Relaxed surfaces of Sc2CoNi2Si (C2/m)

Miller indices refer to the conventional cell with roughly a = 8.1 Å, b = 5.0 Å, c = 4.7 Å, beta = 121.8°. A slab's termination, or an adsorbate's site, needn't be the most stable one. Unless it was free, the lattice is the bulk crystal's, which may come from another functional.

A (100) slab (6 Co, 12 Ni, 12 Sc and 6 Si atoms), relaxed in RPBE:
36
Lattice="4.8174 0 0 0 10.0582 0 0 0 25.459" pbc="T T F"
Si 0.088 0 7.598
Co 2.591 10.056 7.698
Sc 3.452 2.439 8.299
Sc 3.435 7.625 8.285
Ni 1.076 1.302 9.229
Ni 1.075 8.747 9.223
Ni 1.092 3.834 9.315
Ni 1.097 6.223 9.314
Sc 3.428 0.001 10.096
Sc 3.421 5.029 10.11
Co 4.545 2.534 10.927
Co 4.548 7.523 10.913
Si 2.166 2.504 10.999
Si 2.175 7.554 11.001
Sc 0.904 0.006 11.861
Sc 0.908 5.024 11.89
Ni 3.25 1.257 12.729
Ni 3.25 3.776 12.721
Ni 3.25 6.286 12.729
Ni 3.25 8.797 12.738
Sc 0.779 2.508 13.598
Sc 0.774 7.549 13.569
Si 4.334 0.01 14.46
Co 1.951 5.05 14.545
Si 4.325 5.018 14.458
Co 1.954 10.039 14.532
Sc 3.078 7.544 15.349
Sc 3.071 2.514 15.363
Ni 0.585 6.35 16.145
Ni 0.59 8.739 16.143
Ni 0.606 1.213 16.23
Ni 0.608 3.826 16.236
Sc 3.047 0.075 17.16
Sc 3.065 4.947 17.174
Co 3.909 2.517 17.761
Si 1.594 2.514 17.861

A (100) slab with N added as an adsorbate (12 Co, 1 N, 24 Ni, 24 Sc and 12 Si atoms), relaxed in RPBE with the first 52 atoms held:
73
Lattice="9.6348 0 0 0 10.0582 0 0 0 25.459" pbc="T T F"
Si 0.088 0 6.348
Si 4.906 0 6.348
Co 2.591 10.056 6.448
Co 7.408 10.056 6.448
Sc 3.452 2.439 7.049
Sc 8.27 2.439 7.049
Sc 3.435 7.625 7.035
Sc 8.252 7.625 7.035
Ni 1.076 1.302 7.979
Ni 5.894 1.302 7.979
Ni 1.075 8.747 7.973
Ni 5.892 8.747 7.973
Ni 1.092 3.834 8.065
Ni 5.91 3.834 8.065
Ni 1.097 6.223 8.064
Ni 5.914 6.223 8.064
Sc 3.428 0.001 8.846
Sc 8.246 0.001 8.846
Sc 3.421 5.029 8.86
Sc 8.239 5.029 8.86
Si 2.166 2.504 9.749
Co 4.545 2.534 9.677
Si 6.983 2.504 9.749
Co 9.363 2.534 9.677
Co 4.548 7.523 9.663
Co 9.366 7.523 9.663
Si 2.175 7.554 9.751
Si 6.992 7.554 9.751
Sc 0.904 0.006 10.611
Sc 5.721 0.006 10.611
Sc 0.908 5.024 10.64
Sc 5.725 5.024 10.64
Ni 3.25 1.257 11.479
Ni 8.067 1.257 11.479
Ni 3.25 3.776 11.471
Ni 8.067 3.776 11.471
Ni 3.25 6.286 11.479
Ni 8.067 6.286 11.479
Ni 3.25 8.797 11.488
Ni 8.067 8.797 11.488
Sc 0.779 2.508 12.348
Sc 5.596 2.508 12.348
Sc 0.774 7.549 12.319
Sc 5.592 7.549 12.319
Si 4.334 0.01 13.21
Si 9.151 0.01 13.21
Si 4.325 5.018 13.208
Si 9.142 5.018 13.208
Co 1.951 5.05 13.295
Co 6.769 5.05 13.295
Co 1.954 10.039 13.282
Co 6.772 10.039 13.282
Sc 7.906 2.504 14.115
Sc 2.992 7.513 14.082
Sc 7.884 7.537 14.081
Sc 3.075 2.435 14.186
Ni 0.54 6.333 14.897
Ni 0.56 8.732 14.874
Ni 5.543 8.785 14.939
Ni 0.621 1.185 14.996
Ni 5.437 1.222 14.979
Ni 0.625 3.806 14.996
Ni 5.416 3.844 15.005
Ni 5.34 6.382 14.975
N 4.143 7.801 15.767
Sc 7.864 0.063 15.905
Sc 7.879 4.937 15.905
Sc 3.063 4.986 15.925
Sc 3.247 9.791 15.971
Co 3.918 2.526 16.529
Co 8.743 2.512 16.524
Si 1.616 2.475 16.626
Si 6.429 2.516 16.607

A (100) slab (12 Co, 24 Ni, 24 Sc and 12 Si atoms), relaxed in RPBE with the first 52 atoms held:
72
Lattice="9.6348 0 0 0 10.0582 0 0 0 25.459" pbc="T T F"
Si 0.088 0 6.348
Si 4.906 0 6.348
Co 2.591 10.056 6.448
Co 7.408 10.056 6.448
Sc 3.452 2.439 7.049
Sc 8.27 2.439 7.049
Sc 3.435 7.625 7.035
Sc 8.252 7.625 7.035
Ni 1.076 1.302 7.979
Ni 5.894 1.302 7.979
Ni 1.075 8.747 7.973
Ni 5.892 8.747 7.973
Ni 1.092 3.834 8.065
Ni 5.91 3.834 8.065
Ni 1.097 6.223 8.064
Ni 5.914 6.223 8.064
Sc 3.428 0.001 8.846
Sc 8.246 0.001 8.846
Sc 3.421 5.029 8.86
Sc 8.239 5.029 8.86
Si 2.166 2.504 9.749
Co 4.545 2.534 9.677
Si 6.983 2.504 9.749
Co 9.363 2.534 9.677
Co 4.548 7.523 9.663
Co 9.366 7.523 9.663
Si 2.175 7.554 9.751
Si 6.992 7.554 9.751
Sc 0.904 0.006 10.611
Sc 5.721 0.006 10.611
Sc 0.908 5.024 10.64
Sc 5.725 5.024 10.64
Ni 3.25 1.257 11.479
Ni 8.067 1.257 11.479
Ni 3.25 3.776 11.471
Ni 8.067 3.776 11.471
Ni 3.25 6.286 11.479
Ni 8.067 6.286 11.479
Ni 3.25 8.797 11.488
Ni 8.067 8.797 11.488
Sc 0.779 2.508 12.348
Sc 5.596 2.508 12.348
Sc 0.774 7.549 12.319
Sc 5.592 7.549 12.319
Si 4.334 0.01 13.21
Si 9.151 0.01 13.21
Si 4.325 5.018 13.208
Si 9.142 5.018 13.208
Co 1.951 5.05 13.295
Co 6.769 5.05 13.295
Co 1.954 10.039 13.282
Co 6.772 10.039 13.282
Sc 3.072 2.513 14.115
Sc 7.891 2.513 14.114
Sc 3.079 7.544 14.098
Sc 7.896 7.543 14.098
Ni 0.586 6.348 14.894
Ni 5.403 6.349 14.895
Ni 0.589 8.738 14.891
Ni 5.407 8.737 14.892
Ni 0.607 1.212 14.98
Ni 5.423 1.211 14.982
Ni 0.61 3.824 14.985
Ni 5.426 3.826 14.987
Sc 3.049 0.077 15.91
Sc 7.866 0.075 15.91
Sc 3.068 4.946 15.924
Sc 7.886 4.945 15.925
Co 3.907 2.518 16.514
Co 8.731 2.518 16.516
Si 1.594 2.514 16.613
Si 6.416 2.514 16.608
